Relaxed structures from a DFT study of these cases:
- an N dangling bond (backed by three Ga) with added F near the interface of Al2O3 on GaN(0001)
- an N dangling bond (backed by three Ga) near the interface of Al2O3 on GaN(0001)

They can include metastable forms and reference structures, such as a clean host or a free molecule. Learned potentials proposed many of the starting structures, and made any amorphous part.

A periodic cell (Al52FGa75H3N75O79, charge -1, net moment 1 μB), relaxed in r2SCAN:
285
Lattice="11.4785 0 0 -0.4415 11.47 0 -0.3313 -0.3754 23.6772" pbc="T T T"
N 0.789 10.111 0.039
N 8.76 2.472 0.127
N 2.557 3.987 0.118
N 7.891 5.514 0.065
N 6.545 0.196 0.242
N 0.347 1.703 0.206
N 10.972 4.783 0.162
N 4.765 6.276 0.175
N 6.955 8.579 0.171
N 3.912 9.39 0.195
N 10.04 7.852 0.298
N 9.154 10.906 0.295
N 1.697 7.102 0.552
Ga 5.164 1.506 0.669
Ga 2.171 2.203 0.712
Ga 7.376 3.754 0.674
Ga 2.544 10.644 0.74
Ga 10.489 3.027 0.784
Ga 4.319 4.477 0.759
Ga 1.248 5.241 0.806
Ga 9.609 6.006 0.806
Ga 6.578 6.761 0.776
Ga 3.522 7.598 0.826
Ga 0.322 8.397 0.841
Ga 5.671 9.856 0.837
Ga 10.967 11.362 0.797
Ga 8.306 0.756 0.857
Ga 8.681 9.101 0.895
N 5.191 1.456 2.67
N 2.12 2.206 2.692
N 10.509 2.98 2.744
N 7.406 3.74 2.686
N 4.319 4.503 2.73
N 6.542 6.799 2.742
N 2.544 10.635 2.713
N 10.957 11.389 2.747
N 8.293 0.705 2.788
N 1.238 5.259 2.784
N 9.626 6.028 2.768
N 3.462 7.58 2.782
N 0.347 8.355 2.795
N 8.725 9.104 2.82
N 5.653 9.873 2.776
Ga 3.44 0.947 3.347
Ga 5.651 3.228 3.336
Ga 6.513 0.202 3.372
Ga 0.361 1.709 3.368
Ga 8.735 2.497 3.377
Ga 2.56 3.981 3.371
Ga 10.952 4.758 3.398
Ga 7.854 5.51 3.361
Ga 4.777 6.28 3.368
Ga 1.679 7.053 3.383
Ga 10.059 7.813 3.401
Ga 6.959 8.581 3.41
Ga 3.874 9.376 3.38
Ga 0.799 10.131 3.41
Ga 9.185 10.897 3.402
N 6.523 0.19 5.325
N 3.431 0.941 5.312
N 0.353 1.698 5.33
N 8.746 2.476 5.338
N 5.65 3.23 5.302
N 2.549 3.986 5.336
N 7.854 5.523 5.32
N 4.766 6.296 5.325
N 1.67 7.051 5.346
N 3.871 9.366 5.334
N 10.947 4.754 5.358
N 10.065 7.814 5.354
N 6.97 8.595 5.356
N 0.79 10.116 5.357
N 9.19 10.888 5.354
Ga 4.321 4.504 5.932
Ga -0.083 -0.077 6
Ga 8.294 0.688 5.965
Ga 5.191 1.455 5.953
Ga 2.11 2.205 5.981
Ga 10.515 2.968 5.986
Ga 7.412 3.744 5.956
Ga 1.232 5.268 5.988
Ga 9.616 6.029 5.972
Ga 6.537 6.801 5.956
Ga 3.436 7.573 5.954
Ga 0.351 8.327 5.988
Ga 8.75 9.098 5.979
Ga 5.639 9.877 5.963
Ga 2.55 10.637 5.982
N 8.297 0.671 7.919
N 5.177 1.455 7.9
N 2.099 2.202 7.943
N 10.522 2.953 7.949
N 7.418 3.743 7.907
N 4.316 4.515 7.877
N 9.611 6.024 7.924
N 6.545 6.816 7.902
N 3.43 7.577 7.907
N 0.351 8.316 7.945
N 8.769 9.093 7.929
N 5.635 9.884 7.911
N 2.537 10.632 7.93
N -0.07 -0.093 7.956
N 1.221 5.264 7.965
Ga 8.74 2.454 8.543
Ga 5.637 3.239 8.506
Ga 2.574 3.981 8.546
Ga 4.771 6.302 8.494
Ga 6.982 8.619 8.518
Ga 3.866 9.367 8.544
Ga 6.514 0.206 8.553
Ga 3.425 0.935 8.588
Ga 0.352 1.671 8.636
Ga 10.909 4.751 8.582
Ga 7.848 5.531 8.561
Ga 1.68 7.059 8.579
Ga 10.071 7.79 8.59
Ga 0.795 10.085 8.617
Ga 9.198 10.881 8.58
N 5.629 3.26 10.429
N 4.783 6.32 10.418
N 6.991 8.666 10.449
N 6.488 0.25 10.498
N 3.399 0.928 10.542
N 8.738 2.452 10.48
N 2.601 3.977 10.508
N 7.819 5.535 10.521
N 10.074 7.753 10.544
N 3.855 9.38 10.486
N 9.219 10.884 10.525
N 0.346 1.636 10.631
N 10.877 4.743 10.556
N 1.7 7.032 10.564
N 0.806 10.02 10.581
Ga 7.39 3.722 11.048
Ga 1.225 5.218 11.006
Ga 10.472 2.928 11.145
Ga 4.374 4.557 11.078
Ga 6.515 6.869 11.069
Ga 3.491 7.59 11.088
Ga 8.775 9.108 11.096
Ga 5.636 9.925 11.059
Ga 8.28 0.667 11.172
Ga 5.151 1.523 11.163
Ga 2.124 2.216 11.212
Ga 2.539 10.618 11.215
Ga 9.54 6.019 11.281
Ga 0.342 8.24 11.261
Ga -0.51 11.269 11.299
H 8.306 0.593 12.701
O 1.094 5.036 12.834
O 6.59 7.375 12.834
O 4.799 1.934 12.928
O 7.298 3.379 12.866
O 4.741 4.771 12.932
O 3.887 7.517 12.887
O 9.074 8.952 12.921
O 5.348 9.997 12.876
O 1.827 2.464 13.044
O 10.375 3.004 13.075
O 9.044 6.123 13.137
O -0.251 10.696 13.086
O 2.556 10.85 13.103
O 0.231 7.857 13.168
Al 8.148 7.658 13.67
Al 5.582 3.302 13.75
Al 0.485 3.602 13.791
Al 5.309 8.379 13.809
Al 8.698 2.904 13.88
Al 4.021 6.081 13.92
Al 0.832 6.379 13.946
Al 4.172 10.882 13.93
Al 10.565 9.196 14.078
Al 1.115 11.158 14.312
Al 2.799 2.413 14.549
O 8.601 1.314 14.707
O -0.289 5.223 14.822
O 2.426 6.206 14.759
O 6.967 8.615 14.846
Al 9.348 5.728 14.928
O 5.47 0.491 15.013
O 4.111 3.555 15.025
O 4.256 9.417 14.965
O 0.367 0.809 15.119
O 5.085 6.86 15.059
O 9.659 7.624 15.098
O 6.647 2.979 15.212
O 8.968 4.009 15.176
O 0.7 9.649 15.24
O 9.421 10.243 15.204
Al 10.102 0.503 15.318
O 2.979 0.771 15.257
O 1.329 3.159 15.352
Al 6.98 1.17 15.573
O 7.528 5.944 15.631
Al 7.951 9.633 15.945
Al 6.503 7.317 16.127
Al 7.453 4.225 16.28
Al 4.44 0.868 16.523
Al 2.418 6.509 16.51
O 7.195 11.075 16.528
Al 0.567 1.961 16.614
Al -0.144 5.047 16.637
Al 4.063 9.174 16.657
O 10.251 1.437 16.783
Al 4.33 3.951 16.756
O 2.576 8.238 16.833
O 9.735 5.806 16.932
O 0.741 6.499 16.883
Al 0.969 9.131 16.903
Al 9.632 7.598 17.033
O 7.972 8.255 17.07
O 6.115 1.45 17.188
O 5.33 8.083 17.336
O 3.787 2.379 17.372
O 5.926 4.527 17.356
O 3.237 5.236 17.401
O 10.758 8.921 17.432
O -0.029 3.523 17.475
O 3.952 10.764 17.455
O 8.487 3.818 17.761
Al 9.496 2.425 17.994
Al 7.091 0.351 18.051
O 1.374 1.343 18.081
O 1.545 9.865 18.492
O 8.44 1.149 18.732
Al 9.116 5.335 18.697
O 9.716 7.207 18.95
Al 3.424 2.388 19.13
Al 5.074 7.703 19.051
Al 10.251 9.293 19.127
Al 1.492 -0.004 19.208
Al 5.954 4.676 19.193
O 2.154 3.689 19.319
O 8.65 10.106 19.341
O 5.864 10.807 19.251
O 10.488 2.17 19.437
Al 0.325 3.36 19.362
O 10.792 4.937 19.41
Al 2.955 5.333 19.37
O 4.698 6.028 19.367
O 3.734 8.819 19.418
Al 4.049 10.66 19.362
O -0.662 10.999 19.353
O 1.696 6.653 19.466
O 3.367 0.623 19.585
Al 9.823 0.493 19.668
O 4.927 3.284 19.686
O 7.597 5.224 19.703
Al 1.931 8.449 19.668
Al -0.196 6.654 19.829
O 6.478 8.132 19.947
Al 7.082 9.725 19.887
O 0.1 8.494 20.088
O 1.569 -0.263 21.142
O 0.488 3.281 21.248
O 3.237 5.044 21.211
O 3.955 10.644 21.32
O 9.31 0.642 21.409
O 6.766 2.131 21.39
O 3.405 2.328 21.494
O 5.883 4.811 21.549
O 10.553 6.327 21.458
O 2.027 8.68 21.478
Al 5.266 2.991 21.578
O 9.044 3.883 21.608
Al 3.145 0.502 21.67
Al 7.681 5.15 21.655
O 10.002 9.287 21.742
O 7.216 9.796 21.655
O 7.956 6.963 21.755
O 4.813 7.663 21.754
Al 0.461 9.607 21.762
Al 8.397 2.184 21.906
Al 2.136 3.766 21.878
Al 10.79 4.538 21.926
Al 6.597 8.104 21.903
Al 4.53 5.9 21.987
Al 3.647 9.025 22.015
Al 9.568 7.559 22.147
F 1.066 5.326 22.207
Al 8.751 10.506 22.153
H 6.255 -0.208 22.898
H 0.007 1.342 22.86
N 3.1 0.527 23.652
N 5.276 2.888 23.663

A periodic cell (Al52FGa75H3N75O79), relaxed in r2SCAN:
285
Lattice="11.4785 0 0 -0.4415 11.47 0 -0.3313 -0.3754 23.6772" pbc="T T T"
N 7.867 5.5 0.041
N 0.792 10.091 0.027
N 8.737 2.459 0.108
N 2.523 4.01 0.085
N 10.958 4.788 0.131
N 6.536 0.178 0.231
N 0.336 1.692 0.19
N 4.746 6.268 0.166
N 6.954 8.561 0.151
N 3.9 9.366 0.186
N 10.04 7.835 0.279
N 9.152 10.893 0.281
N 1.696 7.044 0.405
Ga 5.158 1.491 0.671
Ga 2.162 2.19 0.702
Ga 7.353 3.742 0.672
Ga 2.542 10.629 0.743
Ga 8.297 0.736 0.849
Ga 10.468 3.006 0.769
Ga 4.312 4.472 0.756
Ga 9.577 6.007 0.805
Ga 6.561 6.751 0.768
Ga 0.312 8.387 0.836
Ga 5.667 9.838 0.827
Ga 10.963 11.343 0.794
Ga 1.212 5.188 0.857
Ga 3.534 7.589 0.861
Ga 8.677 9.088 0.881
N 5.185 1.444 2.664
N 2.113 2.202 2.674
N 10.502 2.972 2.722
N 7.397 3.73 2.675
N 4.306 4.492 2.72
N 6.531 6.788 2.731
N 2.541 10.621 2.709
N 10.955 11.374 2.737
N 8.288 0.692 2.776
N 1.225 5.252 2.783
N 9.615 6.016 2.755
N 3.447 7.566 2.786
N 0.355 8.329 2.769
N 8.724 9.091 2.804
N 5.648 9.858 2.764
Ga 3.433 0.936 3.344
Ga 5.642 3.216 3.334
Ga 6.508 0.188 3.369
Ga 0.354 1.697 3.36
Ga 8.725 2.484 3.372
Ga 2.556 3.968 3.379
Ga 10.933 4.744 3.404
Ga 7.841 5.499 3.361
Ga 4.771 6.269 3.374
Ga 1.675 7.043 3.408
Ga 10.057 7.802 3.395
Ga 6.956 8.569 3.405
Ga 3.872 9.367 3.386
Ga 0.797 10.115 3.405
Ga 9.179 10.884 3.397
N 6.519 0.18 5.317
N 3.425 0.934 5.303
N 0.348 1.69 5.318
N 8.741 2.467 5.327
N 5.645 3.222 5.295
N 2.543 3.978 5.332
N 7.85 5.514 5.313
N 4.762 6.286 5.322
N 1.664 7.04 5.35
N 10.063 7.805 5.342
N 6.967 8.586 5.347
N 3.868 9.357 5.332
N 0.785 10.103 5.347
N 9.185 10.879 5.344
N 10.94 4.745 5.352
Ga 4.319 4.495 5.935
Ga 11.391 -0.086 5.994
Ga 8.289 0.679 5.964
Ga 5.187 1.445 5.951
Ga 2.104 2.195 5.98
Ga 10.508 2.957 5.986
Ga 7.408 3.735 5.955
Ga 1.225 5.256 5.994
Ga 9.61 6.021 5.972
Ga 6.534 6.793 5.956
Ga 3.434 7.565 5.957
Ga 0.344 8.319 5.993
Ga 8.746 9.09 5.976
Ga 5.637 9.869 5.964
Ga 2.545 10.628 5.98
N -0.074 -0.099 7.948
N 8.293 0.666 7.915
N 5.176 1.447 7.896
N 2.097 2.195 7.938
N 10.519 2.947 7.944
N 7.416 3.736 7.904
N 4.315 4.508 7.875
N 9.608 6.018 7.92
N 6.543 6.811 7.897
N 3.427 7.571 7.903
N 0.347 8.309 7.943
N 8.766 9.087 7.924
N 5.633 9.879 7.908
N 2.533 10.626 7.925
N 1.218 5.256 7.963
Ga 8.738 2.447 8.544
Ga 5.636 3.23 8.508
Ga 2.572 3.974 8.545
Ga 4.77 6.298 8.491
Ga 6.979 8.614 8.518
Ga 3.865 9.36 8.542
Ga 6.512 0.2 8.559
Ga 3.424 0.928 8.586
Ga 0.35 1.664 8.632
Ga 10.905 4.744 8.582
Ga 7.843 5.525 8.561
Ga 1.678 7.053 8.578
Ga 10.066 7.785 8.588
Ga 0.791 10.08 8.614
Ga 9.194 10.877 8.579
N 5.632 3.252 10.432
N 4.781 6.319 10.411
N 6.989 8.664 10.447
N 6.487 0.248 10.505
N 3.401 0.923 10.539
N 8.741 2.449 10.481
N 2.602 3.972 10.504
N 7.816 5.531 10.52
N 10.071 7.751 10.539
N 3.854 9.373 10.48
N 9.217 10.884 10.523
N 0.347 1.632 10.626
N 10.877 4.741 10.555
N 1.698 7.027 10.56
N 0.802 10.017 10.575
Ga 7.394 3.717 11.049
Ga 1.226 5.214 11.003
Ga 10.477 2.925 11.143
Ga 4.378 4.556 11.069
Ga 6.511 6.866 11.07
Ga 3.489 7.585 11.088
Ga 8.773 9.107 11.091
Ga 5.633 9.921 11.062
Ga 8.28 0.665 11.179
Ga 5.146 1.521 11.173
Ga 2.124 2.211 11.203
Ga 2.539 10.609 11.204
Ga 9.536 6.018 11.275
Ga 0.34 8.236 11.253
Ga -0.511 11.268 11.295
H 8.313 0.606 12.711
O 1.11 5.03 12.835
O 6.582 7.384 12.832
O 4.783 1.948 12.945
O 7.319 3.369 12.871
O 4.775 4.785 12.909
O 3.876 7.506 12.889
O 9.072 8.96 12.918
O 5.332 9.995 12.876
O 1.837 2.455 13.039
O 10.399 3.005 13.078
O 9.036 6.131 13.131
O -0.25 10.703 13.086
O 2.557 10.836 13.085
O 0.227 7.855 13.159
Al 5.606 3.318 13.74
Al 8.139 7.67 13.66
Al 0.515 3.591 13.79
Al 5.292 8.381 13.806
Al 8.731 2.905 13.879
Al 4.024 6.065 13.919
Al 0.841 6.38 13.934
Al 4.163 10.894 13.938
Al 10.567 9.199 14.066
Al 1.131 11.144 14.293
Al 2.853 2.405 14.515
O 8.655 1.334 14.744
O -0.283 5.235 14.825
O 2.424 6.204 14.765
O 6.964 8.624 14.847
Al 9.345 5.738 14.912
O 5.538 0.471 15.003
O 4.121 3.612 14.986
O 4.244 9.42 14.971
O 0.413 0.792 15.149
O 5.082 6.858 15.057
O 9.655 7.629 15.094
O 3.048 0.748 15.209
O 6.651 2.981 15.22
O 8.981 4.017 15.178
O 0.715 9.637 15.227
O 9.44 10.243 15.207
Al 10.142 0.498 15.358
O 1.367 3.147 15.355
Al 7.025 1.177 15.584
O 7.528 5.944 15.635
Al 7.958 9.643 15.938
Al 6.502 7.319 16.118
Al 7.466 4.223 16.281
Al 4.503 0.845 16.492
Al 2.415 6.494 16.515
Al 0.625 1.964 16.618
Al -0.165 5.055 16.632
O 7.258 11.099 16.554
Al 4.351 3.97 16.716
Al 4.064 9.163 16.662
O 10.328 1.41 16.843
O 2.576 8.223 16.848
O 9.724 5.828 16.938
O 0.748 6.473 16.93
Al 0.978 9.129 16.888
Al 9.624 7.614 17.015
O 7.971 8.272 17.073
O 6.15 1.446 17.199
O 3.818 2.374 17.266
O 5.33 8.063 17.337
O 5.93 4.53 17.358
O 3.241 5.221 17.409
O 10.77 8.911 17.426
O -0.039 3.528 17.485
O 3.974 10.762 17.453
O 8.508 3.819 17.763
Al 9.582 2.465 18.013
Al 7.154 0.381 18.074
O 1.512 1.385 18.095
O 1.552 9.871 18.474
Al 9.065 5.364 18.68
O 8.498 1.203 18.757
Al 3.299 2.325 18.952
O 9.694 7.23 18.977
Al 5.074 7.687 19.051
Al 10.262 9.302 19.11
Al 1.523 -0.007 19.207
Al 5.899 4.644 19.185
O 5.906 10.814 19.246
O 2.127 3.676 19.313
O -0.636 11.018 19.311
Al 0.312 3.476 19.374
O 10.726 4.968 19.392
Al 2.941 5.315 19.366
O 4.664 6.02 19.404
O 3.754 8.828 19.406
O 8.674 10.127 19.351
Al 4.093 10.667 19.355
O 10.574 2.198 19.502
O 1.691 6.648 19.483
O 3.391 0.613 19.596
Al 1.945 8.459 19.64
Al 9.861 0.509 19.675
O 4.813 3.273 19.654
O 7.544 5.211 19.697
Al -0.199 6.666 19.807
O 6.489 8.111 19.937
Al 7.104 9.703 19.866
O 0.106 8.497 20.075
O 1.554 -0.225 21.142
O 6.72 2.089 21.348
O 0.538 3.647 21.302
O 3.117 5.065 21.252
O 3.999 10.65 21.328
O 9.317 0.636 21.41
O 2.051 8.774 21.42
Al 5.229 2.954 21.539
O 5.817 4.779 21.532
O 10.667 6.293 21.503
O 3.402 2.291 21.556
O 8.961 3.853 21.582
Al 7.607 5.139 21.638
O 7.228 9.771 21.638
Al 3.163 0.469 21.669
O 7.986 6.934 21.731
O 4.813 7.65 21.742
O 10.015 9.271 21.734
Al 0.468 9.62 21.744
Al 8.338 2.136 21.893
Al 2.233 3.652 21.869
Al 10.603 4.523 21.924
Al 6.611 8.082 21.884
Al 4.477 5.898 21.975
Al 3.666 9.028 22.003
Al 9.6 7.535 22.126
Al 8.755 10.486 22.138
F 1.492 6.544 22.624
H -0.012 1.294 22.845
H 6.238 -0.225 22.886
N 3.092 0.511 23.653
N 5.257 2.873 23.654

A periodic cell (Al52FGa75H3N75O79, charge +1, net moment 1 μB), relaxed in r2SCAN:
285
Lattice="11.4785 0 0 -0.4415 11.47 0 -0.3313 -0.3754 23.6772" pbc="T T T"
N 7.865 5.501 0.045
N 0.791 10.091 0.029
N 8.735 2.46 0.109
N 2.522 4.009 0.084
N 10.955 4.789 0.13
N 6.534 0.179 0.231
N 0.335 1.692 0.189
N 4.745 6.268 0.166
N 6.953 8.561 0.154
N 3.899 9.366 0.185
N 10.037 7.836 0.281
N 9.15 10.894 0.282
N 1.695 7.044 0.405
Ga 5.155 1.491 0.665
Ga 2.16 2.191 0.695
Ga 7.35 3.742 0.665
Ga 2.541 10.629 0.736
Ga 8.295 0.737 0.844
Ga 10.466 3.007 0.762
Ga 4.31 4.472 0.75
Ga 9.576 6.008 0.8
Ga 6.559 6.752 0.763
Ga 0.311 8.387 0.831
Ga 5.665 9.838 0.822
Ga 10.961 11.343 0.788
Ga 1.21 5.187 0.851
Ga 3.533 7.589 0.855
Ga 8.675 9.09 0.877
N 5.184 1.443 2.665
N 2.112 2.201 2.673
N 10.502 2.971 2.72
N 7.397 3.729 2.676
N 4.305 4.492 2.719
N 6.531 6.787 2.731
N 2.54 10.62 2.709
N 10.955 11.373 2.737
N 8.288 0.692 2.776
N 1.225 5.251 2.782
N 9.616 6.015 2.756
N 3.447 7.565 2.785
N 0.356 8.328 2.769
N 8.724 9.09 2.805
N 5.648 9.857 2.763
Ga 3.433 0.934 3.338
Ga 5.643 3.214 3.329
Ga 6.509 0.187 3.364
Ga 0.354 1.696 3.356
Ga 8.727 2.483 3.367
Ga 2.556 3.965 3.374
Ga 10.933 4.743 3.4
Ga 7.842 5.498 3.356
Ga 4.772 6.266 3.369
Ga 1.675 7.041 3.404
Ga 10.057 7.801 3.39
Ga 6.957 8.568 3.4
Ga 3.872 9.365 3.381
Ga 0.797 10.113 3.401
Ga 9.18 10.884 3.392
N 6.519 0.18 5.316
N 3.423 0.933 5.302
N 0.348 1.69 5.317
N 8.741 2.468 5.325
N 5.644 3.222 5.293
N 2.542 3.978 5.33
N 7.85 5.515 5.311
N 4.761 6.286 5.32
N 1.663 7.039 5.349
N 10.063 7.805 5.341
N 6.967 8.586 5.345
N 3.867 9.357 5.33
N 0.784 10.103 5.346
N 9.185 10.879 5.343
N 10.94 4.745 5.351
Ga 5.185 1.446 5.947
Ga 4.316 4.496 5.933
Ga 11.389 -0.085 5.993
Ga 8.288 0.681 5.961
Ga 2.102 2.196 5.979
Ga 10.507 2.958 5.985
Ga 7.407 3.736 5.952
Ga 1.223 5.256 5.994
Ga 9.609 6.023 5.971
Ga 6.532 6.795 5.953
Ga 3.432 7.566 5.956
Ga 0.343 8.32 5.992
Ga 8.745 9.092 5.974
Ga 5.635 9.87 5.961
Ga 2.543 10.629 5.978
N -0.071 -0.1 7.947
N 8.296 0.664 7.912
N 5.177 1.445 7.892
N 2.098 2.194 7.937
N 10.522 2.945 7.943
N 7.418 3.734 7.9
N 4.316 4.506 7.873
N 9.61 6.016 7.918
N 6.545 6.809 7.894
N 3.428 7.568 7.901
N 0.349 8.307 7.941
N 8.768 9.086 7.922
N 5.634 9.877 7.905
N 2.534 10.624 7.924
N 1.219 5.254 7.961
Ga 8.742 2.445 8.547
Ga 5.64 3.227 8.508
Ga 2.575 3.971 8.55
Ga 4.773 6.294 8.493
Ga 6.982 8.61 8.52
Ga 3.867 9.356 8.544
Ga 6.515 0.197 8.559
Ga 3.427 0.925 8.589
Ga 0.353 1.661 8.638
Ga 10.908 4.742 8.587
Ga 7.847 5.522 8.564
Ga 1.68 7.049 8.582
Ga 10.069 7.781 8.593
Ga 0.793 10.076 8.619
Ga 9.198 10.873 8.582
N 5.635 3.251 10.427
N 4.784 6.317 10.409
N 6.99 8.664 10.445
N 6.49 0.246 10.5
N 3.402 0.922 10.537
N 8.744 2.445 10.479
N 2.604 3.971 10.504
N 7.817 5.53 10.518
N 10.072 7.748 10.539
N 3.855 9.37 10.477
N 9.221 10.881 10.522
N 0.35 1.631 10.626
N 10.878 4.74 10.554
N 1.699 7.026 10.558
N 0.804 10.014 10.575
Ga 1.226 5.213 11.011
Ga 7.395 3.717 11.053
Ga 4.378 4.554 11.075
Ga 6.511 6.866 11.078
Ga 3.489 7.584 11.094
Ga 8.773 9.107 11.099
Ga 5.632 9.921 11.069
Ga 8.28 0.666 11.183
Ga 5.148 1.52 11.174
Ga 2.126 2.21 11.213
Ga 10.478 2.925 11.152
Ga 2.539 10.609 11.211
Ga 9.537 6.018 11.286
Ga 0.34 8.235 11.264
Ga -0.51 11.268 11.305
H 8.315 0.589 12.714
O 1.111 5.032 12.836
O 6.587 7.388 12.832
O 4.79 1.946 12.937
O 7.321 3.365 12.868
O 4.781 4.785 12.907
O 3.881 7.505 12.888
O 9.076 8.958 12.918
O 5.329 9.999 12.877
O 1.838 2.458 13.043
O 10.398 3.006 13.077
O 9.038 6.129 13.131
O -0.247 10.703 13.086
O 2.556 10.834 13.083
O 0.23 7.852 13.158
Al 5.607 3.314 13.744
Al 8.143 7.671 13.671
Al 0.511 3.597 13.799
Al 5.295 8.385 13.813
Al 8.729 2.906 13.887
Al 4.029 6.064 13.922
Al 0.844 6.38 13.942
Al 4.16 10.899 13.945
Al 10.569 9.198 14.078
Al 1.133 11.142 14.301
Al 2.847 2.404 14.526
O 8.658 1.33 14.739
O -0.28 5.23 14.825
O 2.43 6.203 14.765
O 6.965 8.628 14.848
Al 9.348 5.738 14.918
O 5.541 0.476 15.002
O 4.123 3.61 14.982
O 4.245 9.423 14.972
O 5.087 6.861 15.056
O 9.656 7.63 15.092
O 3.052 0.74 15.201
O 0.415 0.79 15.158
O 6.659 2.981 15.215
O 8.984 4.018 15.18
O 0.712 9.63 15.225
O 9.439 10.244 15.208
Al 10.143 0.498 15.364
O 1.367 3.145 15.359
Al 7.03 1.177 15.586
O 7.531 5.948 15.63
Al 7.957 9.646 15.942
Al 6.505 7.321 16.122
Al 7.467 4.226 16.281
Al 4.508 0.845 16.493
Al 2.418 6.498 16.515
Al 0.622 1.968 16.626
Al -0.161 5.061 16.636
O 7.261 11.104 16.557
Al 4.348 3.972 16.714
Al 4.067 9.166 16.665
O 10.326 1.42 16.844
O 2.58 8.225 16.848
O 9.726 5.829 16.937
O 0.746 6.489 16.914
Al 0.977 9.121 16.889
Al 9.624 7.615 17.019
O 7.97 8.272 17.073
O 6.151 1.451 17.198
O 3.814 2.373 17.257
O 5.331 8.064 17.339
O 5.928 4.534 17.351
O 3.236 5.219 17.408
O 10.767 8.914 17.425
O -0.031 3.536 17.49
O 3.976 10.765 17.455
O 8.506 3.823 17.764
Al 9.574 2.467 18.018
Al 7.151 0.385 18.077
O 1.518 1.391 18.101
O 1.551 9.869 18.473
Al 9.063 5.366 18.681
O 8.495 1.205 18.762
Al 3.283 2.32 18.939
O 9.692 7.229 18.977
Al 5.073 7.688 19.052
Al 10.263 9.307 19.108
Al 1.523 -0.009 19.208
Al 5.895 4.644 19.178
O 5.906 10.815 19.248
O 2.125 3.677 19.32
O -0.636 11.022 19.308
Al 0.309 3.478 19.376
O 10.721 4.968 19.4
Al 2.939 5.316 19.367
O 4.662 6.021 19.405
O 3.753 8.828 19.411
O 8.675 10.129 19.359
Al 4.094 10.668 19.356
O 10.571 2.201 19.503
O 1.686 6.648 19.479
O 3.39 0.613 19.6
O 4.809 3.274 19.648
Al 1.944 8.46 19.639
Al 9.861 0.511 19.677
O 7.539 5.213 19.696
Al -0.201 6.668 19.81
O 6.489 8.113 19.939
Al 7.103 9.705 19.867
O 0.102 8.501 20.077
O 1.553 -0.225 21.144
O 0.534 3.644 21.305
O 3.113 5.068 21.253
O 4 10.651 21.331
O 9.317 0.638 21.413
O 6.715 2.085 21.352
O 2.049 8.772 21.422
Al 5.224 2.953 21.524
O 5.814 4.776 21.536
O 10.667 6.296 21.507
O 3.403 2.291 21.561
O 8.956 3.854 21.583
Al 7.603 5.139 21.629
O 7.226 9.772 21.642
Al 3.163 0.47 21.662
O 7.984 6.932 21.735
O 4.813 7.65 21.746
O 10.015 9.272 21.741
Al 0.466 9.619 21.74
Al 8.335 2.136 21.889
Al 2.232 3.651 21.862
Al 10.599 4.524 21.917
Al 6.609 8.082 21.88
Al 4.477 5.898 21.97
Al 3.665 9.028 21.997
Al 9.597 7.536 22.125
Al 8.754 10.487 22.135
F 1.491 6.545 22.626
H -0.014 1.294 22.844
H 6.235 -0.224 22.886
N 3.091 0.511 23.654
N 5.256 2.873 23.658
